Relaxed surfaces of AgGa7Gd8O24 (P21/m)

Miller indices refer to the conventional cell with roughly a = 12.0 Å, b = 7.6 Å, c = 11.4 Å, beta = 116.8°. A slab's termination, or an adsorbate's site, needn't be the most stable one. Unless it was free, the lattice is the bulk crystal's, which may come from another functional.

A (10-2) slab (4 Ag, 28 Ga, 32 Gd and 96 O atoms), relaxed in r2SCAN with the first 64 atoms held:
160
Lattice="7.5898 0 0 0 21.3607 0 0 0 26.2075" pbc="T T F"
Gd 5.692 10.707 11.24
Gd 5.692 5.328 11.318
Gd 5.692 16.137 11.272
O 1.897 12.863 11.425
Gd 5.692 21.264 11.399
O 1.897 2.057 11.471
O 1.897 7.449 11.514
Ga 3.83 13.344 11.562
Ga 7.555 13.344 11.562
O 1.897 17.958 11.6
Ga 0.011 2.593 11.683
Ga 3.784 2.593 11.683
Ga 3.806 7.952 11.677
Ga 7.579 7.952 11.677
O 5.692 3.097 11.846
O 5.692 13.949 11.759
Ga 0.035 18.562 11.798
Ga 3.76 18.562 11.798
O 5.692 8.489 11.888
O 5.692 19.044 11.935
Gd 1.897 5.217 12.042
Gd 1.897 10.643 11.961
Gd 1.897 15.769 12.088
Gd 1.897 21.2 12.12
O 4.225 11.78 12.56
O 7.16 11.78 12.56
O 4.162 0.959 12.78
O 7.223 0.959 12.78
O 4.171 6.319 12.791
O 7.214 6.319 12.791
O 4.183 16.958 12.855
O 7.201 16.958 12.855
O 0.39 3.64 13.352
O 3.405 3.64 13.352
O 0.424 8.897 13.416
O 3.371 8.897 13.416
O 0.368 14.311 13.38
O 3.426 14.311 13.38
O 0.377 19.601 13.497
O 3.418 19.601 13.497
Gd 5.692 13.146 14.002
Gd 5.692 2.481 14.107
Gd 5.692 7.687 14.14
O 1.897 11.231 14.193
Gd 5.692 18.46 14.198
O 1.897 5.755 14.316
O 1.897 0.382 14.392
O 1.897 16.367 14.401
Ga 0.018 5.213 14.505
Ga 3.777 5.213 14.505
Ag 0 10.546 14.511
Ag 3.795 10.546 14.511
Ga 3.813 15.878 14.517
Ga 7.572 15.878 14.517
Ga 0 21.226 14.511
Ga 3.795 21.226 14.511
O 5.692 4.725 14.621
O 5.692 20.71 14.63
O 5.692 15.337 14.706
Gd 1.897 2.632 14.825
O 5.692 9.861 14.829
Gd 1.897 13.405 14.883
Gd 1.897 18.611 14.915
Gd 1.897 7.946 15.02
O 0.147 19.5 7.919
O 3.648 19.5 7.919
O 0.159 3.646 7.98
O 3.636 3.646 7.98
O 0.142 8.877 7.989
O 3.653 8.877 7.989
O 0.171 14.336 7.95
O 3.624 14.336 7.95
O 1.897 0.593 8.363
Gd 5.692 2.835 8.502
Gd 5.692 8.024 8.538
Gd 5.692 13.576 8.519
Gd 5.692 18.57 8.59
O 1.897 5.85 8.737
O 1.897 11.104 8.678
O 1.897 16.627 8.657
Ag 0.002 21.312 8.728
Ag 3.793 21.312 8.728
O 5.692 15.832 8.812
O 5.692 5.027 8.946
Ga 0.126 5.204 9.023
Ga 3.669 5.204 9.023
O 5.692 10.217 8.958
Ga 0.089 10.495 8.956
Ga 3.706 10.495 8.956
Gd 1.897 13.32 9.045
Ga 0.168 15.918 8.959
Ga 3.627 15.918 8.959
Gd 1.897 2.694 9.1
Gd 1.897 8.046 9.148
O 5.692 20.747 9.129
Gd 1.897 18.803 9.309
O 4.171 12.232 9.778
O 7.213 12.232 9.778
O 4.209 1.615 9.903
O 7.176 1.615 9.903
O 4.177 6.875 9.988
O 7.207 6.875 9.988
O 4.149 17.555 9.99
O 7.236 17.555 9.99
O 0.337 14.959 10.605
O 3.457 14.959 10.605
O 0.339 4.238 10.667
O 3.455 4.238 10.667
O 0.358 9.586 10.658
O 3.437 9.586 10.658
O 0.4 20.146 10.803
O 3.395 20.146 10.803
O 4.145 1.484 15.484
O 7.24 1.484 15.484
O 4.156 12.261 15.467
O 7.229 12.261 15.467
O 4.148 6.808 15.554
O 7.237 6.808 15.554
O 4.142 17.479 15.569
O 7.242 17.479 15.569
O 0.376 4.066 16.151
O 3.419 4.066 16.151
O 0.375 14.762 16.266
O 3.42 14.762 16.266
O 0.355 20.12 16.263
O 3.439 20.12 16.263
O 0.42 9.266 16.726
O 3.375 9.266 16.726
Gd 5.692 5.211 17.047
Gd 5.692 21.239 17.038
Ga 3.919 2.388 17.145
Ga 7.466 2.388 17.145
Gd 5.692 15.918 17.073
O 1.897 2.26 17.244
O 1.897 7.132 17.161
Gd 5.692 10.304 17.243
O 1.897 12.807 17.203
Ga 3.942 13.056 17.202
Ga 7.443 13.056 17.202
Ga 3.906 18.42 17.225
Ga 7.478 18.42 17.225
Ga 3.856 7.542 17.343
Ga 7.529 7.542 17.343
O 1.897 18.242 17.264
O 5.692 3.018 17.435
O 5.692 13.754 17.524
O 5.692 19.062 17.514
Gd 1.897 16.01 17.618
Gd 1.897 21.356 17.58
Gd 1.897 5.03 17.72
O 5.692 8.118 17.67
Gd 1.897 10.664 17.844
O 3.942 0.809 18.155
O 7.442 0.809 18.155
O 4.007 11.504 18.22
O 7.377 11.504 18.22
O 3.935 16.822 18.215
O 7.449 16.822 18.215
O 3.934 5.907 18.264
O 7.45 5.907 18.264

A (10-1) slab (4 Ag, 28 Ga, 32 Gd and 96 O atoms, net moment 1.1 μB), relaxed in r2SCAN:
160
Lattice="7.5898 0 0 0 12.2075 0 0 0 35.1959" pbc="T T F"
O 2.132 1.254 7.168
Ag 3.003 11.846 7.839
Gd 1.92 5.663 8.309
O 1.942 7.891 8.441
O 0.31 3.746 8.563
O 3.427 3.761 8.564
Gd 5.757 2.489 8.814
O 3.649 10.199 8.846
O 0.245 10.177 8.9
Ga 0.113 8.32 9.095
Ga 3.735 8.303 9.092
Gd 1.854 2.218 9.192
O 4.284 0.785 9.328
O 3.98 6.386 9.309
O 7.445 6.407 9.283
O 5.694 8.612 9.276
O 7.144 0.908 9.429
Gd 5.817 10.978 9.719
O 5.699 4.157 10.22
Ga 0.009 4.631 10.276
Ga 3.797 4.601 10.265
Gd 1.863 10.469 10.422
O 1.899 5.093 10.473
O 1.913 0.522 10.896
Gd 5.703 7.036 10.966
O 0.421 8.457 11.024
O 3.365 8.5 10.988
O 3.448 2.846 11.216
Ga 3.792 0.895 11.349
Ga 7.589 0.939 11.337
O 0.343 2.897 11.27
O 4.247 11.183 11.609
O 7.2 11.179 11.612
O 5.677 1.334 11.763
Gd 1.912 6.929 11.856
O 4.196 5.516 11.986
O 7.197 5.542 11.987
Gd 5.7 3.499 12.454
O 5.695 8.827 12.494
Ga 7.573 9.439 12.622
Ga 3.833 9.478 12.586
O 1.905 9.976 12.739
Gd 1.911 3.082 12.922
O 0.378 1.073 13.362
O 3.408 1.068 13.372
Gd 5.7 11.928 13.46
O 1.9 5.308 13.572
O 3.433 7.647 13.679
O 0.372 7.656 13.693
Ga 3.822 5.694 13.901
Ga 7.572 5.698 13.904
O 4.171 3.723 14.182
O 7.215 3.729 14.188
Gd 1.895 11.725 14.179
O 4.195 10.358 14.312
O 7.197 10.356 14.315
O 5.696 6.06 14.383
Gd 5.687 8.331 14.75
O 5.693 1.465 15.003
Ga 0.018 1.945 15.115
Ga 3.779 1.939 15.117
O 1.898 2.496 15.212
Gd 1.908 7.931 15.361
O 0.442 5.764 15.878
O 3.362 5.76 15.878
O 1.898 10.144 15.927
Gd 5.693 4.315 15.985
O 0.384 0.23 16.093
O 3.413 0.23 16.098
Ga 3.815 10.528 16.288
Ga 7.573 10.526 16.291
O 4.219 8.634 16.486
O 7.158 8.635 16.491
O 5.693 10.934 16.727
Gd 1.898 4.154 16.785
O 4.161 2.821 16.876
O 7.226 2.822 16.876
Gd 5.693 0.912 17.324
O 5.696 5.972 17.554
Ag 0.004 6.721 17.594
Ag 3.797 6.716 17.597
O 1.901 7.468 17.636
Gd 1.899 0.318 17.868
O 0.365 10.615 18.316
O 3.432 10.614 18.315
Gd 5.693 9.283 18.408
O 1.898 2.502 18.466
O 0.422 4.802 18.705
O 3.365 4.801 18.701
Ga 0.02 2.909 18.905
Ga 3.778 2.911 18.902
O 4.178 0.999 19.099
O 7.208 0.998 19.094
Gd 1.898 9.122 19.207
O 5.693 3.292 19.266
O 4.236 7.673 19.313
O 7.158 7.677 19.313
Gd 5.703 5.506 19.829
O 5.693 10.941 19.981
Ga 3.813 11.492 20.077
Ga 7.573 11.497 20.075
O 1.899 11.97 20.189
Gd 1.892 5.106 20.444
O 1.901 7.376 20.809
O 0.4 3.078 20.881
O 3.402 3.08 20.879
Gd 5.69 1.712 21.013
O 0.375 9.714 21.011
O 3.421 9.708 21.005
Ga 0.027 7.742 21.291
Ga 3.777 7.738 21.288
O 4.168 5.78 21.499
O 7.227 5.79 21.513
O 5.694 8.128 21.618
Gd 1.905 1.508 21.732
O 4.173 0.155 21.83
O 7.203 0.161 21.82
Gd 5.706 10.354 22.27
O 5.7 3.46 22.454
Ga 0.038 3.958 22.607
Ga 3.778 3.997 22.571
O 1.9 4.61 22.699
Gd 1.905 9.937 22.738
O 0.401 7.921 23.206
O 3.402 7.895 23.205
Gd 5.706 6.507 23.335
O 1.882 12.102 23.43
O 0.453 2.253 23.584
O 3.405 2.258 23.58
Ga 7.587 0.334 23.843
Ga 3.794 0.291 23.855
O 4.139 10.54 23.923
O 7.243 10.59 23.977
O 7.16 4.936 24.205
O 4.216 4.98 24.168
Gd 1.908 6.401 24.227
O 5.708 0.707 24.296
O 5.694 8.342 24.719
Gd 5.658 2.968 24.77
Ga 0.002 8.835 24.927
Ga 3.804 8.805 24.916
O 1.904 9.279 24.972
Gd 2.022 2.458 25.474
O 3.35 0.321 25.763
O 0.489 0.443 25.864
O 1.898 4.824 25.916
O 3.649 7.03 25.91
O 0.185 7.051 25.883
Gd 5.649 11.218 25.999
Ga 3.908 5.117 26.097
Ga 7.53 5.134 26.1
O 7.443 3.237 26.347
O 4.039 3.26 26.293
Gd 1.962 10.949 26.376
O 4.106 9.69 26.628
O 7.222 9.675 26.628
O 5.737 5.545 26.751
Gd 5.715 7.773 26.883
Ag 6.797 1.591 27.355
O 5.926 12.182 28.025

A (001) slab (4 Ag, 28 Ga, 32 Gd and 96 O atoms, net moment 0.8 μB), relaxed in r2SCAN with the first 90 atoms held:
160
Lattice="7.5898 0 0 0 11.9699 0 0 0 35.2486" pbc="T T F"
O 5.692 0.044 11.879
Gd 1.897 6.526 11.986
O 4.162 7.825 12.037
O 7.223 7.825 12.037
Gd 5.692 9.793 12.487
O 5.692 4.539 12.843
Ga 0.035 4.05 12.95
Ga 3.76 4.05 12.95
Gd 1.897 10.266 13.048
O 1.897 3.424 13.062
O 0.388 0.255 13.52
O 3.406 0.255 13.52
Gd 5.692 1.664 13.634
O 1.897 8.079 13.731
O 0.377 5.769 13.955
O 3.418 5.769 13.955
Ga 0 7.68 14.08
Ga 3.795 7.68 14.08
O 4.172 9.592 14.205
O 7.213 9.592 14.205
O 5.692 7.282 14.429
Gd 1.897 1.726 14.526
O 4.183 3.136 14.641
O 7.201 3.136 14.641
Gd 5.692 5.094 15.113
O 5.692 11.937 15.098
Ga 3.83 11.311 15.21
Ga 7.555 11.311 15.21
O 1.897 10.822 15.317
Gd 1.897 5.567 15.673
O 0.367 7.536 16.123
O 3.428 7.536 16.123
Gd 5.692 8.835 16.175
O 1.897 3.347 16.281
O 0.368 1.053 16.354
O 3.426 1.053 16.354
Ga 3.813 2.971 16.615
Ga 7.572 2.971 16.615
Gd 1.897 9.12 16.84
O 4.225 10.405 16.829
O 7.16 10.405 16.829
O 4.185 4.903 16.887
O 7.2 4.903 16.887
O 5.692 2.584 17.038
Gd 5.692 0.321 17.454
O 5.692 7.188 17.795
Ga 3.806 6.615 17.862
Ga 7.579 6.615 17.862
O 1.897 6.094 17.957
Gd 1.897 0.965 18.107
O 1.897 10.694 18.528
O 0.376 2.808 18.649
O 3.419 2.808 18.649
Gd 5.692 4.133 18.787
O 0.424 8.269 18.948
O 3.371 8.269 18.948
Ag 0 10.24 19.132
Ag 3.795 10.24 19.132
O 4.219 0.242 19.317
O 7.165 0.242 19.317
Gd 1.897 4.378 19.477
O 4.171 5.702 19.616
O 7.214 5.702 19.616
O 5.692 9.787 19.736
Gd 5.692 7.545 20.158
O 5.692 2.417 20.308
Ga 0.011 1.896 20.403
Ga 3.784 1.896 20.403
O 1.897 1.323 20.47
Gd 1.897 8.19 20.811
O 1.897 5.927 21.227
O 0.39 3.608 21.378
O 3.405 3.608 21.378
O 0.43 10.076 21.436
O 3.365 10.076 21.436
Gd 5.692 11.361 21.425
Ga 0.018 5.539 21.65
Ga 3.777 5.539 21.65
O 4.163 7.458 21.91
O 7.221 7.458 21.91
O 5.692 5.164 21.983
O 4.162 0.975 22.142
O 7.223 0.975 22.142
Gd 1.897 11.646 22.09
Gd 5.692 2.944 22.592
O 5.692 9.659 22.947
Ga 0.035 9.17 23.055
Ga 3.76 9.17 23.055
Gd 1.897 3.416 23.152
O 1.897 8.544 23.166
O 5.692 1.248 7.604
O 1.897 0.859 7.719
O 1.897 5.616 8.005
Ga 0.103 1.482 8.054
Ga 3.691 1.482 8.054
Gd 1.897 7.847 8.241
O 0.302 9.746 8.592
O 3.493 9.746 8.592
Ag 0.032 5.169 8.762
Ag 3.763 5.169 8.762
Gd 5.692 10.868 8.752
O 0.236 3.083 8.901
O 3.559 3.083 8.901
O 3.938 7.163 9.121
O 7.447 7.163 9.121
O 5.692 4.777 9.456
Gd 1.897 11.122 9.477
O 4.14 0.452 9.553
O 7.244 0.452 9.553
Gd 5.692 2.547 10.062
O 5.692 9.245 10.245
Ga 3.812 8.748 10.309
Ga 7.572 8.748 10.309
O 1.897 8.308 10.449
Gd 1.897 3.157 10.699
O 1.897 0.859 11.102
O 0.416 4.946 11.292
O 3.379 4.946 11.292
Gd 5.692 6.202 11.251
O 0.375 10.47 11.33
O 3.42 10.47 11.33
Ga 0.028 0.429 11.584
Ga 3.767 0.429 11.584
O 4.183 2.344 11.796
O 7.202 2.344 11.796
O 0.388 5.35 23.619
O 3.407 5.35 23.619
Gd 5.692 6.729 23.724
O 1.897 1.272 23.784
O 0.44 10.885 24.048
O 3.355 10.885 24.048
Ga 0.037 0.805 24.257
Ga 3.758 0.805 24.257
O 4.195 2.749 24.343
O 7.19 2.749 24.343
O 5.692 0.42 24.601
Gd 1.897 6.831 24.676
O 4.203 8.184 24.653
O 7.182 8.184 24.653
O 5.692 4.942 25.179
Gd 5.692 10.202 25.288
O 1.897 3.989 25.402
Ga 3.798 4.462 25.358
Ga 7.586 4.462 25.358
Gd 1.897 10.712 25.953
O 0.419 0.8 26.197
O 3.376 0.8 26.197
Gd 5.692 2.087 26.202
O 0.198 6.156 26.407
O 3.597 6.156 26.407
O 1.897 8.39 26.387
Ga 3.893 8.051 26.574
Ga 7.492 8.051 26.574
Gd 1.897 2.315 26.806
O 3.99 9.905 26.776
O 7.395 9.905 26.776
O 4.175 3.543 27.062
O 7.21 3.543 27.062
O 5.692 7.632 27.239
Gd 5.692 5.423 27.36

A (100) slab (2 Ag, 14 Ga, 16 Gd and 48 O atoms), relaxed in r2SCAN with the first 32 atoms held:
80
Lattice="7.5898 0 0 0 11.3278 0 0 0 25.5965" pbc="T T F"
O 5.692 3.344 10.996
O 5.692 9.058 11.121
Gd 1.897 0.719 11.483
Ga 3.806 3.146 11.538
Ga 7.579 3.146 11.538
Gd 1.897 6.488 11.465
Ga 0.035 8.932 11.606
Ga 3.76 8.932 11.606
Gd 5.692 0.006 11.651
Gd 5.692 5.614 11.745
O 1.897 2.995 12.045
O 1.897 8.749 12.215
O 4.185 1.502 12.624
O 7.2 1.502 12.624
O 4.163 7.138 12.615
O 7.221 7.138 12.615
O 4.171 4.298 13.145
O 7.214 4.298 13.145
O 4.183 10.027 13.185
O 7.201 10.027 13.185
O 1.897 0.259 13.738
O 1.897 5.836 13.672
Gd 5.692 8.464 14.042
Ga 3.813 0.387 14.224
Ga 7.572 0.387 14.224
Gd 5.692 2.849 14.17
Ga 0.018 6.038 14.209
Ga 3.777 6.038 14.209
Gd 1.897 3.575 14.263
Gd 1.897 9.288 14.391
O 5.692 6.166 14.695
O 5.692 0.588 14.761
O 4.008 4.308 8.044
O 7.376 4.308 8.044
O 3.998 9.926 8.018
O 7.387 9.926 8.018
O 1.897 6.001 8.079
O 1.897 0.14 8.554
Gd 1.897 9.191 8.573
Gd 5.692 3.045 8.83
Ag 0.008 6.165 8.774
Ag 3.787 6.165 8.774
Gd 5.692 8.824 8.885
Ga 0.034 0.228 9.002
Ga 3.761 0.228 9.002
Gd 1.897 3.747 9.113
O 5.692 0.662 9.168
O 5.692 6.477 9.385
O 0.351 2.038 9.838
O 3.444 2.038 9.838
O 0.454 7.869 9.916
O 3.341 7.869 9.916
O 0.456 4.838 10.693
O 3.339 4.838 10.693
O 0.262 10.636 10.676
O 3.533 10.636 10.676
O 0.333 2.107 15.143
O 3.462 2.107 15.143
O 0.286 7.769 15.102
O 3.508 7.769 15.102
O 0.354 4.879 15.841
O 3.441 4.879 15.841
O 0.347 10.547 15.872
O 3.448 10.547 15.872
O 5.692 3.523 16.625
O 5.692 9.169 16.618
Ga 0.028 3.053 16.79
Ga 3.767 3.053 16.79
Ga 0.001 8.683 16.766
Ga 3.794 8.683 16.766
Gd 1.897 0.765 16.854
Gd 5.692 5.862 16.914
Gd 1.897 6.357 16.916
Gd 5.692 0.196 16.966
O 1.897 8.699 17.146
O 1.897 3.116 17.264
O 3.975 1.396 17.7
O 7.41 1.396 17.7
O 3.975 7.033 17.697
O 7.41 7.033 17.697

A (011) slab (4 Ag, 28 Ga, 32 Gd and 96 O atoms), relaxed in r2SCAN with the first 63 atoms held:
160
Lattice="11.9699 0 0 5.1202 12.6376 0 0 0 28.2331" pbc="T T F"
O 6.632 2.997 11.794
O 12.134 2.975 11.86
Gd 5.863 5.422 11.857
O 14.929 11.737 11.86
O 5.338 8.867 12.13
O 11.805 8.937 12.128
Gd 5.146 11.191 12.27
O 10.273 11.202 12.262
Ga 3.626 7.86 12.413
Ga 1.07 1.443 12.516
O 8.917 4.628 12.453
O 7.432 6.998 12.576
Gd 2.05 4.356 12.658
O 13.941 6.73 12.717
O 7.498 0.192 12.941
O 4.314 4.023 12.908
Gd 13.375 10.342 12.908
O 4.866 1.2 13.141
Ga 9.41 0.519 13.167
Ag 11.97 6.837 13.167
O 7.104 12.475 13.193
O 11.321 0.845 13.394
Gd 10.565 3.333 13.426
O 7.656 9.652 13.426
O 9.999 6.945 13.617
Gd 9.92 9.319 13.676
O 4.538 6.677 13.759
Ga 10.899 12.232 13.818
Ga 8.344 5.815 13.921
O 15.023 9.046 13.881
O 1.697 2.472 14.073
Gd 6.824 2.484 14.064
O 12.134 4.737 14.207
O 6.632 4.807 14.204
O 9.011 1.937 14.475
Gd 6.107 8.253 14.477
O 5.338 10.678 14.541
O 11.805 10.7 14.474
Ga 4.701 4.814 14.665
Ga 7.269 11.118 14.675
O 14.674 11.743 14.687
O 9.188 11.559 14.828
Gd 3.394 1.301 14.952
O 12.423 7.494 15.047
O 2.782 4.837 15.13
O 9.265 4.651 15.268
Gd 14.665 7.157 15.3
O 6.268 0.669 15.427
O 7.824 7.037 15.39
Ga 15.595 10.126 15.43
Ga 13.04 3.681 15.495
Gd 11.523 0.385 15.641
O 4.866 3.012 15.554
O 11.321 2.671 15.825
O 9.999 8.714 15.973
O 6.893 12.536 16.006
Gd 10.849 6.144 16.061
Ga 9.41 2.798 16.201
O 4.538 8.504 16.191
Ag 11.97 9.116 16.201
O 7.432 9.729 16.212
Gd 13.091 12.089 16.342
O 5.077 5.697 16.397
O 4.446 1.868 7.826
O 6.054 5.535 7.777
O 6.823 10.269 8.187
Gd 6.009 3.45 8.419
O 8.928 7.042 8.703
Ga 4.411 0.315 8.762
O 12.356 2.923 8.844
Ga 7.245 6.383 8.779
O 14.828 7.2 8.793
Gd 8.641 9.256 8.929
O 2.572 0.277 9.201
O 9.286 0.199 9.325
Gd 2.508 2.564 9.307
O 7.732 2.545 9.37
O 11.181 8.839 9.392
O 9.856 11.255 9.425
Ga 6.301 11.521 9.395
Ga 3.399 5.69 9.642
Gd 4.61 8.555 9.558
O 4.443 10.754 9.676
O 4.381 4.092 9.82
O 9.997 4.062 9.891
Ag 11.914 4.56 9.942
O 6.697 7.882 9.885
Gd 10.776 1.724 9.998
Ga 14.638 11.206 10.102
O 7.414 5.164 10.236
Gd 12.929 7.871 10.177
O 13.89 4.756 10.259
O 5.117 1.139 10.373
O 12.75 10.992 10.536
Gd 7.438 0.72 10.656
Ga 11.022 10.175 10.68
O 0.5 0.346 10.811
Ga 8.347 3.576 10.866
Gd 9.347 6.499 10.935
O 7.057 10.635 10.922
O 4.232 6.649 11.008
O 14.71 9.026 11.042
O 11.59 6.213 11.068
O 9.076 8.779 11.174
Gd 8.539 12.318 11.446
O 2.812 2.121 11.507
O 9.255 1.947 11.698
Ga 4.735 2.477 11.735
Ga 7.234 8.795 11.67
O 13.954 9.555 16.417
O 7.472 2.9 16.666
Gd 7.286 5.227 16.741
O 1.965 2.595 16.807
Ga 5.761 1.908 16.89
O 12.468 4.944 16.939
Ga 8.391 8.164 16.946
O 9.469 1.022 17.043
Gd 9.401 11.1 16.993
O 16.057 11.202 17.141
O 4.19 0.771 17.244
O 11.578 10.681 17.331
Gd 3.335 4.26 17.513
O 2.832 6.642 17.609
O 9.267 6.55 17.593
Ga 2.084 0.726 17.838
Ga 4.679 7.111 17.816
O 6.715 7.624 17.878
Gd 5.859 9.991 17.902
O 12.121 0.795 18.018
O 9.845 3.74 18.01
O 5.157 3.168 18.26
O 12.458 7.668 18.272
O 6.711 0.717 18.432
O 7.549 11.539 18.433
Ga 10.373 0.131 18.48
Gd 12.058 3.035 18.505
Ga 12.97 5.919 18.527
O 9.176 9.247 18.512
Gd 14.18 9.173 18.636
O 13.977 11.486 18.751
O 4.387 8.618 18.977
Gd 8.241 2.32 19.073
O 7.66 4.687 19.089
Ga 9.46 5.403 19.108
O 1.821 4.436 19.17
O 2.574 1.675 19.348
O 5.155 5.872 19.43
O 11.262 5.683 19.503
Ag 12.029 11.52 19.476
Gd 10.756 8.048 19.621
Gd 4.637 1.287 19.666
O 10.084 1.441 19.744
Ga 5.911 4.224 19.654
Ga 8.421 10.533 19.733
O 9.932 11.61 20.006
Gd 6.873 7.393 20.078
O 12.35 9.661 20.129
O 8.942 6.826 20.345
O 7.011 9.561 20.295
O 6.24 2.722 20.606
